Relaxed crystal structures

Mg2Zn3SeS4 (I-4m2), relaxed in r2SCAN:
{"group": "I-4m2", "cell": {"a": 3.917, "c": 27.898}, "sites": [["Mg", "4e", 0, 0, 0.1925], ["Zn", "2a", 0, 0, 0], ["Zn", "4e", 0, 0, 0.4066], ["Se", "2c", 0, 0.5, 0.25], ["S", "4f", 0, 0.5, 0.0467], ["S", "4f", 0, 0.5, 0.6403]]}
